Relaxed structures from a DFT study of ZnO (P63mc); wurtzite structure, in shear on (0001) along [1-100]

They can include metastable forms, forms that only their symmetry keeps from distorting, and reference structures, such as a clean host or a free molecule. Many lattices were held, and may come from another functional.

The crystal (ZnO), relaxed in r2SCAN with its shear strain held at 1.4% and its other strains free:
{"group": "Cm", "cell": {"a": 5.611, "b": 3.24, "c": 5.217, "beta": 90.8}, "sites": [["O", "2a", 0.1674, 0.5, 0.1216], ["O", "2a", 0.334, 0, 0.6216], ["Zn", "2a", 0.166, 0.5, 0.5014], ["Zn", "2a", 0.3326, 0, 0.0014]]}

The crystal (ZnO), relaxed in r2SCAN with its shear strain held at 3.5% and its other strains free:
{"group": "Cm", "cell": {"a": 5.605, "b": 3.241, "c": 5.221, "beta": 92.0}, "sites": [["O", "2a", 0.169, 0.5, 0.1218], ["O", "2a", 0.3348, 0, 0.6218], ["Zn", "2a", 0.1647, 0.5, 0.5012], ["Zn", "2a", 0.3316, 0, 0.0012]]}

The crystal (ZnO), relaxed in r2SCAN with its shear strain held at 7% and its other strains free:
{"group": "Cm", "cell": {"a": 5.585, "b": 3.245, "c": 5.235, "beta": 94.0}, "sites": [["O", "2a", 0.172, 0.5, 0.1225], ["O", "2a", 0.3357, 0, 0.6224], ["Zn", "2a", 0.1627, 0.5, 0.5005], ["Zn", "2a", 0.3297, 0, 0.0006]]}

The crystal (ZnO), relaxed in r2SCAN with its shear strain held at 10.5% and its other strains free:
{"group": "Cm", "cell": {"a": 5.555, "b": 3.249, "c": 5.257, "beta": 95.98}, "sites": [["O", "2a", 0.1758, 0.5, 0.1239], ["O", "2a", 0.3361, 0, 0.6234], ["Zn", "2a", 0.1604, 0.5, 0.4993], ["Zn", "2a", 0.3277, 0, 0.9995]]}

The crystal (ZnO), relaxed in r2SCAN with its shear strain held at 14% and its other strains free:
{"group": "Cm", "cell": {"a": 5.514, "b": 3.254, "c": 5.286, "beta": 97.94}, "sites": [["O", "2a", 0.1803, 0.5, 0.1258], ["O", "2a", 0.336, 0, 0.6245], ["Zn", "2a", 0.158, 0.5, 0.4977], ["Zn", "2a", 0.3258, 0, 0.998]]}

The crystal (ZnO), relaxed in r2SCAN with its shear strain held at 17.5% and its other strains free:
{"group": "Cm", "cell": {"a": 5.469, "b": 3.262, "c": 5.317, "beta": 99.89}, "sites": [["O", "2a", 0.1858, 0.5, 0.1279], ["O", "2a", 0.3351, 0, 0.6256], ["Zn", "2a", 0.155, 0.5, 0.496], ["Zn", "2a", 0.3241, 0, 0.9965]]}

The crystal (ZnO), relaxed in r2SCAN with its shear strain held at 21% and its other strains free:
{"group": "Cm", "cell": {"a": 5.414, "b": 3.271, "c": 5.353, "beta": 101.81}, "sites": [["O", "2a", 0.1922, 0.5, 0.1306], ["O", "2a", 0.3335, 0, 0.6267], ["Zn", "2a", 0.152, 0.5, 0.4938], ["Zn", "2a", 0.3224, 0, 0.9949]]}

The crystal (ZnO), relaxed in r2SCAN with its shear strain held at 24.5% and its other strains free:
{"group": "Cm", "cell": {"a": 5.36, "b": 3.275, "c": 5.394, "beta": 103.71}, "sites": [["O", "2a", 0.1994, 0.5, 0.1339], ["O", "2a", 0.3316, 0, 0.6278], ["Zn", "2a", 0.1482, 0.5, 0.4914], ["Zn", "2a", 0.3209, 0, 0.9929]]}

The crystal (ZnO), relaxed in r2SCAN with its shear strain held at 28% and its other strains free:
{"group": "Cm", "cell": {"a": 5.307, "b": 3.275, "c": 5.439, "beta": 105.58}, "sites": [["O", "2a", 0.2071, 0.5, 0.1378], ["O", "2a", 0.3299, 0, 0.6293], ["Zn", "2a", 0.1437, 0.5, 0.4885], ["Zn", "2a", 0.3192, 0, 0.9904]]}

The crystal (ZnO), relaxed in r2SCAN with its shear strain held at 35% and its other strains free:
{"group": "Cm", "cell": {"a": 5.234, "b": 3.25, "c": 5.547, "beta": 109.22}, "sites": [["O", "2a", 0.1759, 0.5, 0.368], ["O", "2a", 0.273, 0, 0.8525], ["Zn", "2a", 0.1789, 0.5, 0.0146], ["Zn", "2a", 0.3722, 0, 0.5189]]}

The crystal (ZnO), relaxed in r2SCAN with its shear strain held at 38.5% and its other strains free:
{"group": "Cm", "cell": {"a": 5.229, "b": 3.215, "c": 5.609, "beta": 110.98}, "sites": [["O", "2a", 0.1813, 0.5, 0.3672], ["O", "2a", 0.2589, 0, 0.8461], ["Zn", "2a", 0.1731, 0.5, 0.0171], ["Zn", "2a", 0.3867, 0, 0.5236]]}

The crystal (ZnO), relaxed in r2SCAN with its shear strain held at 31.5% and its other strains free:
{"group": "Cm", "cell": {"a": 5.264, "b": 3.27, "c": 5.49, "beta": 107.42}, "sites": [["O", "2a", 0.2155, 0.5, 0.142], ["O", "2a", 0.3278, 0, 0.6307], ["Zn", "2a", 0.138, 0.5, 0.4853], ["Zn", "2a", 0.3187, 0, 0.9881]]}

The crystal (ZnO), relaxed in PBEsol with its shear strain held at 1.4% and its other strains free:
{"group": "Cm", "cell": {"a": 5.596, "b": 3.232, "c": 5.218, "beta": 90.8}, "sites": [["O", "2a", 0.1675, 0.5, 0.1221], ["O", "2a", 0.334, 0, 0.6221], ["Zn", "2a", 0.1659, 0.5, 0.5009], ["Zn", "2a", 0.3326, 0, 0.0009]]}

The crystal (ZnO), relaxed in PBEsol with its shear strain held at 3.5% and its other strains free:
{"group": "Cm", "cell": {"a": 5.591, "b": 3.232, "c": 5.221, "beta": 92.0}, "sites": [["O", "2a", 0.169, 0.5, 0.1223], ["O", "2a", 0.3349, 0, 0.6222], ["Zn", "2a", 0.1647, 0.5, 0.5007], ["Zn", "2a", 0.3315, 0, 0.0008]]}

The crystal (ZnO), relaxed in PBEsol with its shear strain held at 7% and its other strains free:
{"group": "Cm", "cell": {"a": 5.572, "b": 3.236, "c": 5.233, "beta": 94.0}, "sites": [["O", "2a", 0.1721, 0.5, 0.123], ["O", "2a", 0.3357, 0, 0.6228], ["Zn", "2a", 0.1625, 0.5, 0.5001], ["Zn", "2a", 0.3297, 0, 0.0002]]}

The crystal (ZnO), relaxed in PBEsol with its shear strain held at 10.5% and its other strains free:
{"group": "Cm", "cell": {"a": 5.543, "b": 3.241, "c": 5.252, "beta": 95.99}, "sites": [["O", "2a", 0.1759, 0.5, 0.1241], ["O", "2a", 0.336, 0, 0.6235], ["Zn", "2a", 0.1602, 0.5, 0.4991], ["Zn", "2a", 0.3279, 0, 0.9993]]}

The crystal (ZnO), relaxed in PBEsol with its shear strain held at 14% and its other strains free:
{"group": "Cm", "cell": {"a": 5.506, "b": 3.248, "c": 5.276, "beta": 97.96}, "sites": [["O", "2a", 0.1806, 0.5, 0.1257], ["O", "2a", 0.3356, 0, 0.6244], ["Zn", "2a", 0.1576, 0.5, 0.4977], ["Zn", "2a", 0.3262, 0, 0.9981]]}

The crystal (ZnO), relaxed in PBEsol with its shear strain held at 17.5% and its other strains free:
{"group": "Cm", "cell": {"a": 5.46, "b": 3.257, "c": 5.305, "beta": 99.91}, "sites": [["O", "2a", 0.1862, 0.5, 0.1278], ["O", "2a", 0.3346, 0, 0.6254], ["Zn", "2a", 0.1547, 0.5, 0.496], ["Zn", "2a", 0.3245, 0, 0.9968]]}

The crystal (ZnO), relaxed in PBEsol with its shear strain held at 21% and its other strains free:
{"group": "Cm", "cell": {"a": 5.408, "b": 3.265, "c": 5.338, "beta": 101.84}, "sites": [["O", "2a", 0.1928, 0.5, 0.1305], ["O", "2a", 0.333, 0, 0.6263], ["Zn", "2a", 0.1512, 0.5, 0.494], ["Zn", "2a", 0.323, 0, 0.9952]]}

The crystal (ZnO), relaxed in PBEsol with its shear strain held at 24.5% and its other strains free:
{"group": "Cm", "cell": {"a": 5.355, "b": 3.272, "c": 5.376, "beta": 103.75}, "sites": [["O", "2a", 0.2003, 0.5, 0.1338], ["O", "2a", 0.3309, 0, 0.6274], ["Zn", "2a", 0.1472, 0.5, 0.4915], ["Zn", "2a", 0.3216, 0, 0.9933]]}

The crystal (ZnO), relaxed in PBEsol with its shear strain held at 28% and its other strains free:
{"group": "Cm", "cell": {"a": 5.304, "b": 3.273, "c": 5.419, "beta": 105.64}, "sites": [["O", "2a", 0.2085, 0.5, 0.1376], ["O", "2a", 0.3285, 0, 0.6285], ["Zn", "2a", 0.1425, 0.5, 0.4887], ["Zn", "2a", 0.3205, 0, 0.9912]]}

The crystal (ZnO), relaxed in PBEsol with its shear strain held at 31.5% and its other strains free:
{"group": "Cm", "cell": {"a": 5.26, "b": 3.268, "c": 5.468, "beta": 107.49}, "sites": [["O", "2a", 0.2173, 0.5, 0.142], ["O", "2a", 0.326, 0, 0.6298], ["Zn", "2a", 0.1367, 0.5, 0.4854], ["Zn", "2a", 0.32, 0, 0.9888]]}

The crystal (ZnO), relaxed in PBEsol with its shear strain held at 35% and its other strains free:
{"group": "Cm", "cell": {"a": 5.229, "b": 3.252, "c": 5.525, "beta": 109.3}, "sites": [["O", "2a", 0.1767, 0.5, 0.3688], ["O", "2a", 0.2728, 0, 0.8529], ["Zn", "2a", 0.1791, 0.5, 0.0139], ["Zn", "2a", 0.3714, 0, 0.5184]]}

The crystal (ZnO), relaxed in PBEsol with its shear strain held at 38.5% and its other strains free:
{"group": "Cm", "cell": {"a": 5.242, "b": 3.207, "c": 5.594, "beta": 111.04}, "sites": [["O", "2a", 0.187, 0.5, 0.3693], ["O", "2a", 0.2537, 0, 0.8456], ["Zn", "2a", 0.1663, 0.5, 0.0157], ["Zn", "2a", 0.393, 0, 0.5234]]}

The crystal (ZnO), relaxed in PBEsol with its shear strain held at 36.75% and its other strains free:
{"group": "Cm", "cell": {"a": 5.225, "b": 3.236, "c": 5.556, "beta": 110.19}, "sites": [["O", "2a", 0.1805, 0.5, 0.3687], ["O", "2a", 0.2647, 0, 0.8495], ["Zn", "2a", 0.1749, 0.5, 0.015], ["Zn", "2a", 0.3799, 0, 0.5209]]}

The crystal (ZnO), relaxed in PBEsol with its shear strain held at 35.88% and its other strains free:
{"group": "Cm", "cell": {"a": 5.225, "b": 3.245, "c": 5.54, "beta": 109.75}, "sites": [["O", "2a", 0.178, 0.5, 0.3686], ["O", "2a", 0.2694, 0, 0.8514], ["Zn", "2a", 0.1778, 0.5, 0.0145], ["Zn", "2a", 0.3748, 0, 0.5195]]}

The crystal (ZnO), relaxed in PBEsol with its shear strain held at 33.3% and its other strains free:
{"group": "Cm", "cell": {"a": 5.242, "b": 3.261, "c": 5.496, "beta": 108.43}, "sites": [["O", "2a", 0.2227, 0.5, 0.1447], ["O", "2a", 0.3244, 0, 0.6304], ["Zn", "2a", 0.1322, 0.5, 0.4834], ["Zn", "2a", 0.3207, 0, 0.9875]]}

The crystal (ZnO), relaxed in RPBE with its shear strain held at 1.4% and its other strains free:
{"group": "Cm", "cell": {"a": 5.749, "b": 3.32, "c": 5.357, "beta": 90.8}, "sites": [["O", "2a", 0.1673, 0.5, 0.1219], ["O", "2a", 0.3339, 0, 0.6219], ["Zn", "2a", 0.166, 0.5, 0.5011], ["Zn", "2a", 0.3327, 0, 0.0011]]}

The crystal (ZnO), relaxed in RPBE with its shear strain held at 3.5% and its other strains free:
{"group": "Cm", "cell": {"a": 5.745, "b": 3.321, "c": 5.361, "beta": 92.0}, "sites": [["O", "2a", 0.1686, 0.5, 0.122], ["O", "2a", 0.3347, 0, 0.622], ["Zn", "2a", 0.165, 0.5, 0.501], ["Zn", "2a", 0.3316, 0, 0.001]]}

The crystal (ZnO), relaxed in RPBE with its shear strain held at 7% and its other strains free:
{"group": "Cm", "cell": {"a": 5.728, "b": 3.324, "c": 5.373, "beta": 94.0}, "sites": [["O", "2a", 0.1712, 0.5, 0.1226], ["O", "2a", 0.3356, 0, 0.6224], ["Zn", "2a", 0.1632, 0.5, 0.5005], ["Zn", "2a", 0.33, 0, 0.0005]]}

The crystal (ZnO), relaxed in RPBE with its shear strain held at 10.5% and its other strains free:
{"group": "Cm", "cell": {"a": 5.7, "b": 3.329, "c": 5.394, "beta": 95.98}, "sites": [["O", "2a", 0.1746, 0.5, 0.1235], ["O", "2a", 0.3357, 0, 0.6231], ["Zn", "2a", 0.1614, 0.5, 0.4996], ["Zn", "2a", 0.3283, 0, 0.9997]]}

The crystal (ZnO), relaxed in RPBE with its shear strain held at 14% and its other strains free:
{"group": "Cm", "cell": {"a": 5.663, "b": 3.335, "c": 5.421, "beta": 97.95}, "sites": [["O", "2a", 0.1787, 0.5, 0.1249], ["O", "2a", 0.3354, 0, 0.624], ["Zn", "2a", 0.1595, 0.5, 0.4985], ["Zn", "2a", 0.3265, 0, 0.9986]]}

The crystal (ZnO), relaxed in RPBE with its shear strain held at 17.5% and its other strains free:
{"group": "Cm", "cell": {"a": 5.62, "b": 3.343, "c": 5.455, "beta": 99.89}, "sites": [["O", "2a", 0.1834, 0.5, 0.1267], ["O", "2a", 0.3345, 0, 0.6249], ["Zn", "2a", 0.1573, 0.5, 0.4971], ["Zn", "2a", 0.3248, 0, 0.9974]]}

The crystal (ZnO), relaxed in RPBE with its shear strain held at 21% and its other strains free:
{"group": "Cm", "cell": {"a": 5.571, "b": 3.35, "c": 5.493, "beta": 101.81}, "sites": [["O", "2a", 0.1888, 0.5, 0.1288], ["O", "2a", 0.3332, 0, 0.6259], ["Zn", "2a", 0.155, 0.5, 0.4954], ["Zn", "2a", 0.3231, 0, 0.9958]]}

The crystal (ZnO), relaxed in RPBE with its shear strain held at 24.5% and its other strains free:
{"group": "Cm", "cell": {"a": 5.521, "b": 3.356, "c": 5.537, "beta": 103.71}, "sites": [["O", "2a", 0.1949, 0.5, 0.1314], ["O", "2a", 0.3313, 0, 0.6269], ["Zn", "2a", 0.1522, 0.5, 0.4935], ["Zn", "2a", 0.3216, 0, 0.9942]]}

The crystal (ZnO), relaxed in RPBE with its shear strain held at 28% and its other strains free:
{"group": "Cm", "cell": {"a": 5.473, "b": 3.359, "c": 5.585, "beta": 105.58}, "sites": [["O", "2a", 0.202, 0.5, 0.1344], ["O", "2a", 0.3289, 0, 0.6279], ["Zn", "2a", 0.1486, 0.5, 0.4914], ["Zn", "2a", 0.3205, 0, 0.9923]]}

The crystal (ZnO), relaxed in RPBE with its shear strain held at 31.5% and its other strains free:
{"group": "Cm", "cell": {"a": 5.428, "b": 3.357, "c": 5.637, "beta": 107.42}, "sites": [["O", "2a", 0.2101, 0.5, 0.1378], ["O", "2a", 0.326, 0, 0.629], ["Zn", "2a", 0.1439, 0.5, 0.4889], ["Zn", "2a", 0.3201, 0, 0.9903]]}

The crystal (ZnO), relaxed in RPBE with its shear strain held at 35% and its other strains free:
{"group": "Cm", "cell": {"a": 5.397, "b": 3.345, "c": 5.695, "beta": 109.22}, "sites": [["O", "2a", 0.1784, 0.5, 0.3701], ["O", "2a", 0.2794, 0, 0.8581], ["Zn", "2a", 0.1774, 0.5, 0.0118], ["Zn", "2a", 0.3648, 0, 0.514]]}

The crystal (ZnO), relaxed in RPBE with its shear strain held at 36.75% and its other strains free:
{"group": "Cm", "cell": {"a": 5.389, "b": 3.333, "c": 5.726, "beta": 110.11}, "sites": [["O", "2a", 0.1823, 0.5, 0.3702], ["O", "2a", 0.2716, 0, 0.8557], ["Zn", "2a", 0.1731, 0.5, 0.0126], ["Zn", "2a", 0.373, 0, 0.5155]]}

The crystal (ZnO), relaxed in RPBE with its shear strain held at 33.49% and its other strains free:
{"group": "Cm", "cell": {"a": 5.406, "b": 3.352, "c": 5.669, "beta": 108.44}, "sites": [["O", "2a", 0.2158, 0.5, 0.1401], ["O", "2a", 0.3237, 0, 0.6295], ["Zn", "2a", 0.1394, 0.5, 0.4873], ["Zn", "2a", 0.3211, 0, 0.989]]}
